Relaxed surfaces of Ag2Te2O7 (Imma)

Miller indices refer to the conventional cell with roughly a = 7.3 Å, b = 10.2 Å, c = 7.6 Å. A slab's termination, or an adsorbate's site, needn't be the most stable one. Unless it was free, the lattice is the bulk crystal's, which may come from another functional.

A (110) slab (16 Ag, 56 O and 16 Te atoms), relaxed in RPBE with the first 42 atoms held:
88
Lattice="7.5435 0 0 -0.5349 13.3602 0 0 0 26.6025" pbc="T T F"
O 1.869 5.033 10.702
O 5.374 11.713 10.702
O 3.65 2.866 11.266
O 5.324 5.191 11.262
O 7.154 9.546 11.266
O 1.285 11.871 11.262
Ag 0.056 0.034 11.776
Ag 3.828 0.034 11.776
Te 1.808 3.374 11.776
Te 5.58 3.374 11.776
Ag -0.211 6.714 11.776
Ag 3.56 6.714 11.776
Te 1.541 10.054 11.776
Te 5.312 10.054 11.776
O 5.836 1.557 12.29
O -0.033 3.882 12.286
O 1.797 8.237 12.29
O 3.471 10.562 12.286
O 1.747 1.715 12.85
O 5.251 8.395 12.85
O 2.373 4.539 13.301
O 5.878 11.219 13.301
O 5.165 3.782 13.752
O 1.126 10.462 13.752
O 3.406 0.088 14.313
O 4.073 6.365 14.317
O 6.91 6.768 14.313
O 0.034 13.045 14.317
Te 1.916 1.158 14.827
Ag 5.688 1.158 14.827
Ag -0.104 4.499 14.827
Te 3.668 4.499 14.827
Ag 1.648 7.839 14.827
Te 5.42 7.839 14.827
Te -0.371 11.179 14.827
Ag 3.401 11.179 14.827
O 0.426 2.229 15.34
O 3.263 2.632 15.336
O 3.93 8.909 15.34
O 6.767 9.312 15.336
O 2.171 5.215 15.901
O 5.675 11.895 15.901
O 2.207 8.819 7.346
O 6.888 10.899 7.821
O 5.036 8.066 7.852
Ag -0.075 8.731 7.932
O 2.263 1.296 7.988
O 3.478 4.844 7.987
O 5.127 0.016 8.053
O 0.864 3.96 8.188
O 4.026 10.803 8.323
Te 0.584 1.96 8.535
Ag 5.533 5.786 8.514
O 0.307 6.552 8.467
Te 1.909 5.521 8.744
Te 3.512 8.891 8.702
Te 5.645 11.99 8.689
Ag 1.816 12.171 8.714
Ag 4.173 2.008 8.9
O -0.436 13.239 9.232
O 2.93 7.079 9.511
O 5.941 2.943 9.882
O 2.043 9.723 9.871
O 4.767 8.891 10.332
O 1.216 2.11 10.393
O 4.944 4.467 16.324
O 0.95 11.067 16.27
O 2.053 0.53 16.696
O 5.563 7.276 16.715
O -0.079 5.247 17.177
O 3.426 11.242 17.247
Ag 1.701 2.26 17.934
Te 1.768 5.598 17.855
Te 5.564 5.662 17.898
Te 5.198 11.782 17.902
Te 1.389 11.885 18.005
O 3.625 6.172 18.243
O 1.41 7.43 18.258
Ag 3.342 8.807 18.274
O 7.002 12.393 18.366
Ag 5.407 2.072 18.665
O 5.383 10.063 18.707
O 4.454 13.314 18.675
Ag -0.334 8.667 18.775
O 1.262 10.146 18.825
O 1.801 4.138 18.998
O 5.561 4.15 19.009
O 6.104 6.889 19.254

A (110) slab (16 Ag, 56 O and 16 Te atoms), relaxed in RPBE with the first 45 atoms held:
88
Lattice="7.5435 0 0 -0.5349 13.3602 0 0 0 26.6025" pbc="T T F"
O 2.207 8.819 6.096
O 5.036 8.066 6.602
O 6.888 10.899 6.571
O 2.263 1.296 6.738
O 3.478 4.844 6.737
Ag -0.075 8.731 6.682
O 5.127 0.016 6.803
O 0.864 3.96 6.938
O 4.026 10.803 7.073
O 0.307 6.552 7.217
Te 0.584 1.96 7.285
Ag 5.533 5.786 7.264
Te 5.645 11.99 7.439
Te 1.909 5.521 7.494
Te 3.512 8.891 7.452
Ag 1.816 12.171 7.464
Ag 4.173 2.008 7.65
O -0.436 13.239 7.982
O 2.93 7.079 8.261
O 5.941 2.943 8.632
O 2.043 9.723 8.621
O 1.216 2.11 9.143
O 4.767 8.891 9.082
O 1.869 5.033 9.452
O 5.374 11.713 9.452
O 3.65 2.866 10.016
O 5.324 5.191 10.012
O 7.154 9.546 10.016
O 1.285 11.871 10.012
Ag 0.056 0.034 10.526
Ag 3.828 0.034 10.526
Te 1.808 3.374 10.526
Te 5.58 3.374 10.526
Ag -0.211 6.714 10.526
Ag 3.56 6.714 10.526
Te 1.541 10.054 10.526
Te 5.312 10.054 10.526
O 5.836 1.557 11.04
O -0.033 3.882 11.036
O 1.797 8.237 11.04
O 3.471 10.562 11.036
O 1.747 1.715 11.6
O 5.251 8.395 11.6
O 2.373 4.539 12.051
O 5.878 11.219 12.051
O 5.114 3.668 12.512
O 1.065 10.359 12.509
O 4.145 6.316 12.907
O 0.086 12.99 12.977
O 6.946 6.879 13.136
O 3.454 0.188 13.167
Ag 5.663 1.189 13.446
Ag 1.606 7.845 13.437
Te 1.857 1.188 13.635
Ag -0.163 4.51 13.594
Te 3.696 4.516 13.592
Te 5.352 7.872 13.573
Te -0.376 11.175 13.572
Ag 3.356 11.157 13.592
O 0.247 2.207 13.94
O 3.743 8.863 13.888
O 3.051 2.783 14.224
O 6.548 9.428 14.192
O 2.229 5.487 14.692
O 5.747 12.07 14.731
O 0.955 11.056 15.02
O 4.978 4.491 15.069
O 1.884 0.58 15.483
O 5.289 7.307 15.459
O -0.095 5.482 15.857
O 3.455 11.277 15.97
Te 1.761 5.657 16.624
Ag 1.36 2.296 16.712
Te 5.564 5.706 16.666
Te 5.219 11.801 16.655
Te 1.401 11.873 16.765
O 1.478 7.472 17.141
O 3.629 6.046 17.168
Ag 3.403 8.791 17.207
O 7.032 12.32 17.221
Ag 5.542 2.088 17.403
O 4.503 13.345 17.427
Ag -0.303 8.711 17.542
O 5.374 10.063 17.457
O 1.328 10.142 17.598
O 1.629 4.178 17.735
O 5.712 4.17 17.734
O 6.074 6.974 17.992

A (110) slab with OH added as an adsorbate (16 Ag, 1 H, 57 O and 16 Te atoms), relaxed in RPBE with the first 45 atoms held:
90
Lattice="7.5435 0 0 -0.5349 13.3602 0 0 0 26.6025" pbc="T T F"
O 2.207 8.819 6.096
O 5.036 8.066 6.602
O 6.888 10.899 6.571
O 2.263 1.296 6.738
O 3.478 4.844 6.737
Ag -0.075 8.731 6.682
O 5.127 0.016 6.803
O 0.864 3.96 6.938
O 4.026 10.803 7.073
O 0.307 6.552 7.217
Te 0.584 1.96 7.285
Ag 5.533 5.786 7.264
Te 5.645 11.99 7.439
Te 1.909 5.521 7.494
Te 3.512 8.891 7.452
Ag 1.816 12.171 7.464
Ag 4.173 2.008 7.65
O -0.436 13.239 7.982
O 2.93 7.079 8.261
O 5.941 2.943 8.632
O 2.043 9.723 8.621
O 1.216 2.11 9.143
O 4.767 8.891 9.082
O 1.869 5.033 9.452
O 5.374 11.713 9.452
O 3.65 2.866 10.016
O 5.324 5.191 10.012
O 7.154 9.546 10.016
O 1.285 11.871 10.012
Ag 0.056 0.034 10.526
Ag 3.828 0.034 10.526
Te 1.808 3.374 10.526
Te 5.58 3.374 10.526
Ag -0.211 6.714 10.526
Ag 3.56 6.714 10.526
Te 1.541 10.054 10.526
Te 5.312 10.054 10.526
O 5.836 1.557 11.04
O -0.033 3.882 11.036
O 1.797 8.237 11.04
O 3.471 10.562 11.036
O 1.747 1.715 11.6
O 5.251 8.395 11.6
O 2.373 4.539 12.051
O 5.878 11.219 12.051
O 5.133 3.678 12.529
O 1.066 10.368 12.493
O 4.141 6.323 12.923
O 0.074 13.015 12.983
O 6.942 6.905 13.145
O 3.456 0.163 13.174
Ag 1.602 7.841 13.44
Ag 5.704 1.196 13.46
Te 1.891 1.179 13.613
Te 3.707 4.515 13.619
Te 5.341 7.887 13.568
Te -0.374 11.176 13.552
Ag 3.363 11.165 13.569
Ag 7.361 4.5 13.652
O 3.731 8.883 13.885
O 0.343 2.192 14.067
O 3.107 2.73 14.233
O 6.521 9.455 14.191
O 2.218 5.462 14.704
O 5.705 12.128 14.743
O 0.937 11.071 14.989
O 4.975 4.527 15.111
O 5.282 7.368 15.459
O 1.917 0.452 15.591
O -0.095 5.55 15.889
O 3.356 11.659 16.022
Te 1.774 5.727 16.635
Te 5.58 5.819 16.701
Te 1.451 12.047 16.657
Te 5.282 11.981 16.668
Ag 1.425 2.228 16.914
O 1.487 7.561 17.097
O 3.641 6.146 17.18
Ag 3.396 8.892 17.244
O -0.417 12.471 17.201
O 5.352 10.239 17.404
Ag 5.681 2.267 17.491
Ag -0.273 8.873 17.507
O 1.415 10.349 17.545
O 5.219 0.162 17.567
O 1.676 4.232 17.724
O 5.737 4.327 17.827
O 6.088 7.126 17.987
H 2.979 13.32 18.051
O 2.009 13.132 18.191

A (110) slab with OH added as an adsorbate (16 Ag, 1 H, 57 O and 16 Te atoms), relaxed in RPBE with the first 45 atoms held:
90
Lattice="7.5435 0 0 -0.5349 13.3602 0 0 0 26.6025" pbc="T T F"
O 6.104 6.889 6.098
O 5.561 4.15 6.344
O 1.801 4.138 6.354
O 1.262 10.146 6.527
Ag -0.334 8.667 6.577
O 5.383 10.063 6.645
Ag 5.407 2.072 6.687
O 4.454 13.314 6.677
O 7.002 12.393 6.987
O 3.625 6.172 7.11
O 1.41 7.43 7.095
Ag 3.342 8.807 7.078
Te 1.389 11.885 7.348
Ag 1.701 2.26 7.418
Te 1.768 5.598 7.498
Te 5.564 5.662 7.454
Te 5.198 11.782 7.451
O 3.426 11.242 8.105
O -0.079 5.247 8.176
O 5.563 7.276 8.638
O 2.053 0.53 8.657
O 4.944 4.467 9.029
O 0.95 11.067 9.083
O 2.171 5.215 9.452
O 5.675 11.895 9.452
O 0.426 2.229 10.012
O 3.263 2.632 10.016
O 3.93 8.909 10.012
O 6.767 9.312 10.016
Te 1.916 1.158 10.526
Ag 5.688 1.158 10.526
Ag -0.104 4.499 10.526
Te 3.668 4.499 10.526
Ag 1.648 7.839 10.526
Te 5.42 7.839 10.526
Te -0.371 11.179 10.526
Ag 3.401 11.179 10.526
O 3.406 0.088 11.04
O 4.073 6.365 11.036
O 6.91 6.768 11.04
O 0.034 13.045 11.036
O 5.165 3.782 11.6
O 1.126 10.462 11.6
O 2.373 4.539 12.051
O 5.878 11.219 12.051
O 1.883 1.703 12.498
O 5.364 8.388 12.508
O -0.037 3.758 12.917
O 3.464 10.491 12.917
O 5.693 1.562 13.182
O 1.667 8.268 13.163
Ag 3.811 0.057 13.454
Ag -0.217 6.785 13.461
Ag 0.04 0.059 13.569
Te 1.793 3.357 13.55
Te 5.577 3.429 13.621
Ag 3.587 6.802 13.58
Te 5.279 10.044 13.577
Te 1.529 10.131 13.621
O 5.427 5.296 14.019
O 1.37 12.012 13.964
O 3.624 3.114 14.222
O 7.121 9.798 14.212
O 1.563 5.067 14.653
O 5.097 11.79 14.663
O 1.245 2.161 14.987
O 4.705 8.901 15.024
O 2.076 9.893 15.511
O 6.156 3.178 15.556
O 6.856 0.447 15.915
O 2.861 7.064 15.878
Te 0.023 2.18 16.597
Te 1.743 5.515 16.564
Te 5.208 12.191 16.599
Te 3.428 8.891 16.702
Ag 5.421 5.892 16.768
O 0.232 6.588 16.924
Ag 1.434 12.408 16.945
O 3.747 13.335 16.941
O 0.633 3.962 17.229
O 4.058 10.718 17.238
Ag 3.58 2.288 17.315
O 3.289 4.718 17.293
O 6.769 11.435 17.327
O 1.431 1.321 17.543
O 4.945 8.064 17.537
Ag -0.202 8.903 17.47
O 2.101 8.869 18.021
O 6.238 2.169 18.095
H 6.62 2.717 18.806

A (110) slab with O2H added as an adsorbate (16 Ag, 1 H, 58 O and 16 Te atoms), relaxed in RPBE with the first 45 atoms held:
91
Lattice="7.5435 0 0 -0.5349 13.3602 0 0 0 26.6025" pbc="T T F"
O 6.104 6.889 6.098
O 5.561 4.15 6.344
O 1.801 4.138 6.354
O 1.262 10.146 6.527
Ag -0.334 8.667 6.577
O 5.383 10.063 6.645
Ag 5.407 2.072 6.687
O 4.454 13.314 6.677
O 7.002 12.393 6.987
O 3.625 6.172 7.11
O 1.41 7.43 7.095
Ag 3.342 8.807 7.078
Te 1.389 11.885 7.348
Ag 1.701 2.26 7.418
Te 1.768 5.598 7.498
Te 5.564 5.662 7.454
Te 5.198 11.782 7.451
O 3.426 11.242 8.105
O -0.079 5.247 8.176
O 5.563 7.276 8.638
O 2.053 0.53 8.657
O 4.944 4.467 9.029
O 0.95 11.067 9.083
O 2.171 5.215 9.452
O 5.675 11.895 9.452
O 0.426 2.229 10.012
O 3.263 2.632 10.016
O 3.93 8.909 10.012
O 6.767 9.312 10.016
Te 1.916 1.158 10.526
Ag 5.688 1.158 10.526
Ag -0.104 4.499 10.526
Te 3.668 4.499 10.526
Ag 1.648 7.839 10.526
Te 5.42 7.839 10.526
Te -0.371 11.179 10.526
Ag 3.401 11.179 10.526
O 3.406 0.088 11.04
O 4.073 6.365 11.036
O 6.91 6.768 11.04
O 0.034 13.045 11.036
O 5.165 3.782 11.6
O 1.126 10.462 11.6
O 2.373 4.539 12.051
O 5.878 11.219 12.051
O 1.849 1.712 12.498
O 5.386 8.391 12.505
O -0.081 3.786 12.963
O 3.514 10.489 12.97
O 1.727 8.257 13.138
O 5.662 1.567 13.223
Ag -0.203 6.752 13.444
Ag 3.829 0.068 13.458
Te 1.733 3.369 13.55
Ag 3.549 6.75 13.524
Ag 0.062 0.07 13.631
Te 5.341 10.042 13.56
Te 1.565 10.11 13.601
Te 5.521 3.439 13.69
O 5.386 5.341 13.968
O 1.427 11.978 13.97
O 3.537 3.108 14.242
O -0.366 9.746 14.184
O 1.551 5.079 14.67
O 5.234 11.703 14.717
O 1.105 2.121 14.949
O 4.81 8.827 15.011
O 2.124 9.875 15.541
O 5.895 3.161 15.582
O 2.765 7.174 15.813
O -0.509 13.259 16.108
Ag 4.127 2.138 16.6
Te 1.819 5.519 16.583
Ag 5.591 5.568 16.643
Te 3.564 8.876 16.563
Te 5.621 11.997 16.671
Ag 1.83 12.259 16.695
Te 0.542 1.982 16.841
O 0.235 6.525 16.934
O 4.114 10.685 17.144
O 3.457 4.827 17.175
O 0.856 3.935 17.251
O 4.466 13.319 17.264
O 2.207 1.296 17.39
Ag 7.134 8.682 17.473
O 6.892 10.936 17.532
O 4.861 7.915 17.579
O 2.1 8.879 18.093
H 3.902 7.377 19.153
O 2.694 8.793 19.391
O 3.044 7.419 19.66

A (110) slab with O2H added as an adsorbate (16 Ag, 1 H, 58 O and 16 Te atoms), relaxed in RPBE with the first 45 atoms held:
91
Lattice="7.5435 0 0 -0.5349 13.3602 0 0 0 26.6025" pbc="T T F"
O 6.104 6.889 6.098
O 5.561 4.15 6.344
O 1.801 4.138 6.354
O 1.262 10.146 6.527
Ag -0.334 8.667 6.577
O 5.383 10.063 6.645
Ag 5.407 2.072 6.687
O 4.454 13.314 6.677
O 7.002 12.393 6.987
O 3.625 6.172 7.11
O 1.41 7.43 7.095
Ag 3.342 8.807 7.078
Te 1.389 11.885 7.348
Ag 1.701 2.26 7.418
Te 1.768 5.598 7.498
Te 5.564 5.662 7.454
Te 5.198 11.782 7.451
O 3.426 11.242 8.105
O -0.079 5.247 8.176
O 5.563 7.276 8.638
O 2.053 0.53 8.657
O 4.944 4.467 9.029
O 0.95 11.067 9.083
O 2.171 5.215 9.452
O 5.675 11.895 9.452
O 0.426 2.229 10.012
O 3.263 2.632 10.016
O 3.93 8.909 10.012
O 6.767 9.312 10.016
Te 1.916 1.158 10.526
Ag 5.688 1.158 10.526
Ag -0.104 4.499 10.526
Te 3.668 4.499 10.526
Ag 1.648 7.839 10.526
Te 5.42 7.839 10.526
Te -0.371 11.179 10.526
Ag 3.401 11.179 10.526
O 3.406 0.088 11.04
O 4.073 6.365 11.036
O 6.91 6.768 11.04
O 0.034 13.045 11.036
O 5.165 3.782 11.6
O 1.126 10.462 11.6
O 2.373 4.539 12.051
O 5.878 11.219 12.051
O 1.883 1.706 12.502
O 5.361 8.385 12.507
O -0.038 3.755 12.927
O 3.462 10.482 12.911
O 5.687 1.57 13.188
O 1.671 8.262 13.165
Ag 0.029 0.056 13.542
Ag 3.813 0.062 13.468
Te 1.793 3.363 13.55
Ag -0.219 6.788 13.465
Te 5.57 3.437 13.624
Ag 3.592 6.805 13.594
Te 5.279 10.041 13.577
Te 1.53 10.127 13.617
O 5.426 5.306 14.012
O 1.364 12.009 13.964
O 3.62 3.123 14.227
O 7.124 9.782 14.202
O 5.1 11.774 14.645
O 1.564 5.071 14.652
O 1.259 2.157 14.996
O 4.704 8.898 15.025
O 2.081 9.905 15.509
O 6.148 3.188 15.57
O 6.871 0.429 15.862
O 2.851 7.074 15.892
Te 0.036 2.176 16.577
Te 1.74 5.517 16.569
Te 5.215 12.208 16.576
Te 3.433 8.905 16.71
Ag 1.44 12.374 16.807
O 3.707 13.335 16.777
Ag 5.423 5.878 16.86
O 0.227 6.584 16.943
O 0.645 3.948 17.219
O 4.07 10.735 17.241
Ag 3.561 2.278 17.288
O 3.288 4.718 17.294
O 6.786 11.411 17.26
O 4.945 8.075 17.549
Ag -0.207 8.919 17.462
O 1.395 1.282 17.568
O 2.098 8.894 18.021
O 6.231 2.184 18.181
O 6.324 0.901 18.857
H 7.234 0.94 19.225

A (110) slab with O2H added as an adsorbate (16 Ag, 1 H, 58 O and 16 Te atoms), relaxed in RPBE with the first 45 atoms held:
91
Lattice="7.5435 0 0 -0.5349 13.3602 0 0 0 26.6025" pbc="T T F"
O 2.207 8.819 6.096
O 5.036 8.066 6.602
O 6.888 10.899 6.571
O 2.263 1.296 6.738
O 3.478 4.844 6.737
Ag -0.075 8.731 6.682
O 5.127 0.016 6.803
O 0.864 3.96 6.938
O 4.026 10.803 7.073
O 0.307 6.552 7.217
Te 0.584 1.96 7.285
Ag 5.533 5.786 7.264
Te 5.645 11.99 7.439
Te 1.909 5.521 7.494
Te 3.512 8.891 7.452
Ag 1.816 12.171 7.464
Ag 4.173 2.008 7.65
O -0.436 13.239 7.982
O 2.93 7.079 8.261
O 5.941 2.943 8.632
O 2.043 9.723 8.621
O 1.216 2.11 9.143
O 4.767 8.891 9.082
O 1.869 5.033 9.452
O 5.374 11.713 9.452
O 3.65 2.866 10.016
O 5.324 5.191 10.012
O 7.154 9.546 10.016
O 1.285 11.871 10.012
Ag 0.056 0.034 10.526
Ag 3.828 0.034 10.526
Te 1.808 3.374 10.526
Te 5.58 3.374 10.526
Ag -0.211 6.714 10.526
Ag 3.56 6.714 10.526
Te 1.541 10.054 10.526
Te 5.312 10.054 10.526
O 5.836 1.557 11.04
O -0.033 3.882 11.036
O 1.797 8.237 11.04
O 3.471 10.562 11.036
O 1.747 1.715 11.6
O 5.251 8.395 11.6
O 2.373 4.539 12.051
O 5.878 11.219 12.051
O 5.102 3.64 12.528
O 1.072 10.383 12.515
O 4.185 6.3 12.91
O 0.055 13.002 13.011
O 6.976 6.87 13.105
O 3.431 0.204 13.184
Ag 5.654 1.167 13.444
Ag 1.628 7.847 13.428
Te 1.836 1.197 13.637
Ag -0.157 4.511 13.589
Te 3.701 4.516 13.591
Te 5.385 7.861 13.569
Ag 3.334 11.126 13.598
Te -0.389 11.173 13.575
O 0.234 2.212 13.941
O 3.771 8.826 13.921
O 6.569 9.412 14.176
O 3.01 2.812 14.272
O 2.236 5.527 14.667
O 5.681 12.028 14.714
O 0.909 11.062 15.047
O 4.968 4.49 15.097
O 1.896 0.601 15.499
O 5.437 7.309 15.46
O -0.073 5.368 15.903
O 3.389 11.235 15.977
Te 1.797 5.709 16.59
Te 5.152 11.774 16.639
Ag 1.626 2.318 16.75
Te 5.58 5.711 16.663
Te 1.331 11.875 16.799
O 3.664 6.169 17.101
O 1.443 7.498 17.107
Ag 3.36 8.825 17.196
O 6.948 12.34 17.193
Ag 5.394 2.03 17.381
O 4.371 13.308 17.388
O 5.32 10.065 17.482
Ag -0.345 8.716 17.597
O 1.796 4.222 17.709
O 5.639 4.151 17.749
O 1.256 10.178 17.668
O 6.132 6.897 18.032
O -0.052 2.004 18.363
H 7.054 3.715 18.951
O -0.094 2.907 19.396

A (110) slab (16 Ag, 56 O and 16 Te atoms), relaxed in RPBE with the first 45 atoms held:
88
Lattice="7.5435 0 0 -0.5349 13.3602 0 0 0 26.6025" pbc="T T F"
O 6.104 6.889 6.098
O 5.561 4.15 6.344
O 1.801 4.138 6.354
O 1.262 10.146 6.527
Ag -0.334 8.667 6.577
O 5.383 10.063 6.645
Ag 5.407 2.072 6.687
O 4.454 13.314 6.677
O 7.002 12.393 6.987
O 3.625 6.172 7.11
O 1.41 7.43 7.095
Ag 3.342 8.807 7.078
Te 1.389 11.885 7.348
Ag 1.701 2.26 7.418
Te 1.768 5.598 7.498
Te 5.564 5.662 7.454
Te 5.198 11.782 7.451
O 3.426 11.242 8.105
O -0.079 5.247 8.176
O 5.563 7.276 8.638
O 2.053 0.53 8.657
O 4.944 4.467 9.029
O 0.95 11.067 9.083
O 2.171 5.215 9.452
O 5.675 11.895 9.452
O 0.426 2.229 10.012
O 3.263 2.632 10.016
O 3.93 8.909 10.012
O 6.767 9.312 10.016
Te 1.916 1.158 10.526
Ag 5.688 1.158 10.526
Ag -0.104 4.499 10.526
Te 3.668 4.499 10.526
Ag 1.648 7.839 10.526
Te 5.42 7.839 10.526
Te -0.371 11.179 10.526
Ag 3.401 11.179 10.526
O 3.406 0.088 11.04
O 4.073 6.365 11.036
O 6.91 6.768 11.04
O 0.034 13.045 11.036
O 5.165 3.782 11.6
O 1.126 10.462 11.6
O 2.373 4.539 12.051
O 5.878 11.219 12.051
O 1.855 1.714 12.499
O 5.377 8.395 12.487
O 3.518 10.522 12.939
O -0.086 3.787 12.956
O 1.743 8.26 13.109
O 5.653 1.593 13.303
Ag -0.196 6.8 13.435
Ag 3.828 0.073 13.465
Te 1.727 3.37 13.547
Ag 3.565 6.801 13.502
Te 5.336 10.042 13.569
Te 1.587 10.123 13.602
Ag 0.059 0.054 13.664
Te 5.513 3.48 13.704
O 5.382 5.391 13.927
O 1.432 11.999 13.944
O -0.353 9.737 14.164
O 3.527 3.141 14.253
O 1.526 5.065 14.662
O 5.259 11.711 14.726
O 1.084 2.116 14.942
O 4.775 8.847 14.977
O 2.149 9.868 15.487
O 5.877 3.286 15.615
O 2.842 7.099 15.741
O -0.477 13.235 16.151
Ag 4.194 2.11 16.608
Te 1.857 5.521 16.554
Te 3.541 8.824 16.639
Ag 5.544 5.669 16.68
Te 5.645 11.947 16.69
Ag 1.815 12.146 16.761
Te 0.6 1.962 16.854
O 0.248 6.524 16.904
O 3.49 4.835 17.197
O 4.143 10.649 17.168
O 0.924 3.935 17.252
O 4.516 13.281 17.306
O 2.264 1.272 17.378
O 5.063 7.885 17.4
Ag -0.105 8.688 17.42
O 6.962 10.884 17.506
O 2.225 8.724 17.974

A (100) slab (12 Ag, 42 O and 12 Te atoms), relaxed in RPBE:
66
Lattice="7.8063 0 0 0 10.5145 0 0 0 25.6372" pbc="T T F"
Te 5.817 7.886 7.331
O 4.617 6.451 7.485
O 4.617 9.321 7.485
O 3.366 1.164 7.592
O 3.366 4.093 7.592
Ag 4.671 2.629 8.073
Ag 0.188 0.428 8.921
Ag 0.188 4.829 8.921
O 5.609 0.983 8.982
O 5.609 4.275 8.982
Te 3.837 5.274 9.044
O 6.73 7.886 9.024
Te 3.837 10.497 9.044
O 2.185 6.172 9.072
O 2.185 9.6 9.072
O 1.22 2.629 9.193
O 4.564 6.509 10.491
O 4.564 9.263 10.491
O 3.382 1.229 10.619
O 3.382 4.028 10.619
Ag 1.895 7.886 10.799
Te 1.946 2.629 10.919
Te 5.94 7.886 10.949
Ag 5.862 2.629 11.214
O 7.3 6.528 11.271
O 7.3 9.244 11.271
O 0.578 1.23 11.366
O 0.578 4.028 11.366
O 6.105 0.774 12.819
O 2.678 2.629 12.819
O 6.105 4.483 12.819
Te 0.053 5.28 12.819
Ag 3.868 5.306 12.819
O 1.721 6.227 12.819
O 5.179 7.886 12.819
O 1.721 9.545 12.819
Te 0.053 10.492 12.819
Ag 3.868 10.466 12.819
O 0.578 1.23 14.271
O 0.578 4.028 14.271
Ag 5.862 2.629 14.424
O 7.3 6.528 14.366
O 7.3 9.244 14.366
Te 1.946 2.629 14.718
Te 5.94 7.886 14.688
Ag 1.895 7.886 14.839
O 3.382 1.229 15.018
O 3.382 4.028 15.018
O 4.564 6.509 15.146
O 4.564 9.263 15.146
O 1.22 2.629 16.444
Te 3.837 5.274 16.593
O 2.185 6.172 16.565
O 6.73 7.886 16.613
O 2.185 9.6 16.565
Te 3.837 10.497 16.593
Ag 0.188 0.428 16.716
O 5.609 0.983 16.655
O 5.609 4.275 16.655
Ag 0.188 4.829 16.716
Ag 4.671 2.629 17.564
O 3.366 1.164 18.045
O 3.366 4.093 18.045
O 4.617 6.451 18.152
O 4.617 9.321 18.152
Te 5.817 7.886 18.306

A (100) slab with OH added as an adsorbate (12 Ag, 1 H, 43 O and 12 Te atoms), relaxed in RPBE with the first 38 atoms held:
68
Lattice="7.8063 0 0 0 10.5145 0 0 0 25.6372" pbc="T T F"
Te 5.817 7.886 6.081
O 4.617 6.451 6.235
O 4.617 9.321 6.235
O 3.366 1.164 6.342
O 3.366 4.093 6.342
Ag 4.671 2.629 6.823
Ag 0.188 0.428 7.671
O 5.609 0.983 7.732
O 5.609 4.275 7.732
Ag 0.188 4.829 7.671
Te 3.837 5.274 7.794
O 2.185 6.172 7.822
O 6.73 7.886 7.774
O 2.185 9.6 7.822
Te 3.837 10.497 7.794
O 1.22 2.629 7.943
O 4.564 6.509 9.241
O 4.564 9.263 9.241
O 3.382 1.229 9.369
O 3.382 4.028 9.369
Ag 1.895 7.886 9.549
Te 1.946 2.629 9.669
Te 5.94 7.886 9.699
Ag 5.862 2.629 9.964
O 7.3 6.528 10.021
O 7.3 9.244 10.021
O 0.578 1.23 10.116
O 0.578 4.028 10.116
O 6.105 0.774 11.569
O 2.678 2.629 11.569
O 6.105 4.483 11.569
Te 0.053 5.28 11.569
Ag 3.868 5.306 11.569
O 1.721 6.227 11.569
O 5.179 7.886 11.569
O 1.721 9.545 11.569
Te 0.053 10.492 11.569
Ag 3.868 10.466 11.569
O 0.572 1.232 13.018
O 0.557 4.012 13.015
O 7.278 6.502 13.082
O 7.329 9.199 13.069
Ag 5.915 2.632 13.208
Te 5.943 7.879 13.434
Te 1.944 2.63 13.467
Ag 1.891 7.988 13.602
O 3.338 1.207 13.729
O 3.345 4.009 13.81
O 4.504 6.54 13.762
O 4.645 9.312 13.893
O 1.151 2.627 15.196
O 2.09 6.241 15.177
Te 3.925 0.05 15.334
O 5.577 1.199 15.309
O 6.73 7.748 15.275
O 2.298 9.609 15.328
O 5.557 4.419 15.426
Ag 0.153 4.915 15.408
Te 3.809 5.46 15.369
Ag 0.47 0.674 15.966
Ag 4.591 2.774 16.265
O 3.341 1.254 16.731
O 4.454 6.784 16.659
O 3.312 4.254 16.799
O 4.812 9.535 16.881
Te 5.964 8.05 17.038
O 7.6 9.485 17.245
H 0.631 8.984 17.287

A (100) slab with OH added as an adsorbate (12 Ag, 1 H, 43 O and 12 Te atoms), relaxed in RPBE with the first 38 atoms held:
68
Lattice="7.8063 0 0 0 10.5145 0 0 0 25.6372" pbc="T T F"
Te 5.817 7.886 6.081
O 4.617 6.451 6.235
O 4.617 9.321 6.235
O 3.366 1.164 6.342
O 3.366 4.093 6.342
Ag 4.671 2.629 6.823
Ag 0.188 0.428 7.671
O 5.609 0.983 7.732
O 5.609 4.275 7.732
Ag 0.188 4.829 7.671
Te 3.837 5.274 7.794
O 2.185 6.172 7.822
O 6.73 7.886 7.774
O 2.185 9.6 7.822
Te 3.837 10.497 7.794
O 1.22 2.629 7.943
O 4.564 6.509 9.241
O 4.564 9.263 9.241
O 3.382 1.229 9.369
O 3.382 4.028 9.369
Ag 1.895 7.886 9.549
Te 1.946 2.629 9.669
Te 5.94 7.886 9.699
Ag 5.862 2.629 9.964
O 7.3 6.528 10.021
O 7.3 9.244 10.021
O 0.578 1.23 10.116
O 0.578 4.028 10.116
O 6.105 0.774 11.569
O 2.678 2.629 11.569
O 6.105 4.483 11.569
Te 0.053 5.28 11.569
Ag 3.868 5.306 11.569
O 1.721 6.227 11.569
O 5.179 7.886 11.569
O 1.721 9.545 11.569
Te 0.053 10.492 11.569
Ag 3.868 10.466 11.569
O 0.576 1.233 13.012
O 0.569 4.013 12.996
O 7.278 6.508 13.064
O 7.318 9.235 13.078
Ag 5.891 2.628 13.177
Te 1.954 2.632 13.47
Te 5.944 7.886 13.481
Ag 1.891 7.958 13.578
O 3.349 1.222 13.734
O 4.472 6.534 13.748
O 3.392 4.009 13.756
O 4.583 9.323 13.818
O 2.057 6.175 15.092
O 1.176 2.657 15.179
Te 3.932 0.003 15.33
O 5.62 1.145 15.288
Te 3.775 5.397 15.285
O 6.575 7.797 15.28
O 2.274 9.599 15.325
O 5.563 4.445 15.428
Ag 0.111 4.93 15.39
Ag 0.281 0.444 15.503
Ag 4.628 2.747 16.235
O 3.389 1.237 16.715
O 3.297 4.194 16.722
O 4.203 6.764 16.691
O 4.83 9.515 16.852
Te 5.669 7.846 17.271
O 4.925 7.93 19.111
H 3.98 8.173 19.113
